Relaxed structures: GaP/Al0.9375Ga0.0625As0.1875P0.8125 on GaP(001)

Each layer is strained to the substrate's lattice, and an alloy is one quasirandom cell.

A superlattice of the two layers (Al22As4Ga26P44), relaxed in r2SCAN:
96
Lattice="7.6863 0 0 0 7.6863 0 0 0 32.9877" pbc="T T T"
Ga 3.842 -0.001 0.652
Ga 3.853 3.844 0.666
Ga 7.677 3.848 0.674
Ga 0.001 7.682 0.658
P 1.924 3.845 2.021
P 5.763 3.845 2.038
P 1.924 7.684 2.018
P 5.763 7.684 2.018
Ga 1.922 1.921 3.381
Ga 5.764 1.918 3.386
Ga 1.923 5.765 3.384
Ga 5.763 5.769 3.389
P 0.001 1.92 4.745
P 3.842 1.92 4.746
P 0.001 5.766 4.746
P 3.842 5.766 4.749
Ga 0.001 0 6.108
Ga 3.842 0.001 6.11
Ga 0 3.843 6.107
Ga 3.843 3.842 6.108
P 1.921 0 7.469
P 5.765 0 7.469
P 1.921 3.843 7.469
P 5.765 3.843 7.469
Ga 1.921 1.921 8.829
Ga 5.765 1.921 8.831
Ga 1.921 5.766 8.829
Ga 5.765 5.765 8.831
P 0.001 1.92 10.193
P 3.842 1.92 10.19
P 0.001 5.767 10.192
P 3.842 5.766 10.191
Ga 3.839 3.843 11.549
Ga 0 0 11.558
Ga 3.843 0 11.555
Ga 0.004 3.843 11.55
P 1.923 0 12.92
P 5.763 0 12.919
P 1.922 3.843 12.918
P 5.764 3.843 12.899
Ga 1.922 1.923 14.281
Ga 5.764 1.934 14.268
Ga 1.924 5.764 14.283
Ga 5.761 5.753 14.269
P 3.849 1.928 15.643
P 7.68 1.929 15.644
P 3.849 5.758 15.643
P 7.679 5.756 15.642
Al 3.885 -0.001 16.995
Al 0.002 3.844 17.023
Ga 3.842 3.844 17.022
Al 7.645 7.685 16.992
P 1.922 3.845 18.406
P 5.765 3.845 18.389
As 1.922 7.684 18.407
P 5.764 7.684 18.409
Al 5.76 1.933 19.769
Al 1.927 1.962 19.818
Al 1.924 5.724 19.826
Al 5.763 5.752 19.777
P 3.859 1.937 21.175
P 7.671 1.938 21.155
P 3.859 5.749 21.178
P 7.671 5.748 21.174
Al 3.885 0.001 22.528
Al 7.646 0.01 22.514
Al 3.851 3.842 22.574
Al 7.678 3.833 22.558
As 1.916 0.01 23.941
P 5.772 0.01 23.941
P 1.913 3.831 23.938
P 5.772 3.833 23.939
Al 5.766 1.931 25.333
Al 1.877 5.721 25.339
Al 5.805 5.756 25.293
Al 1.92 1.963 25.379
P 3.858 1.938 26.732
P 7.67 1.937 26.731
P 7.669 5.748 26.732
As 3.856 5.756 26.729
Al 3.884 0.044 28.125
Al 7.646 0.002 28.083
Al 7.675 3.84 28.131
Ga 3.857 3.806 28.17
As 1.911 0.007 29.518
P 5.776 0.008 29.52
P 1.912 3.835 29.516
P 5.777 3.836 29.535
Al 5.774 1.921 30.908
Al 1.913 1.963 30.939
Al 1.923 5.723 30.924
Al 5.765 5.766 30.893
P 3.851 1.928 32.278
P 7.679 1.93 32.296
P 3.851 5.758 32.276
P 7.679 5.757 32.277
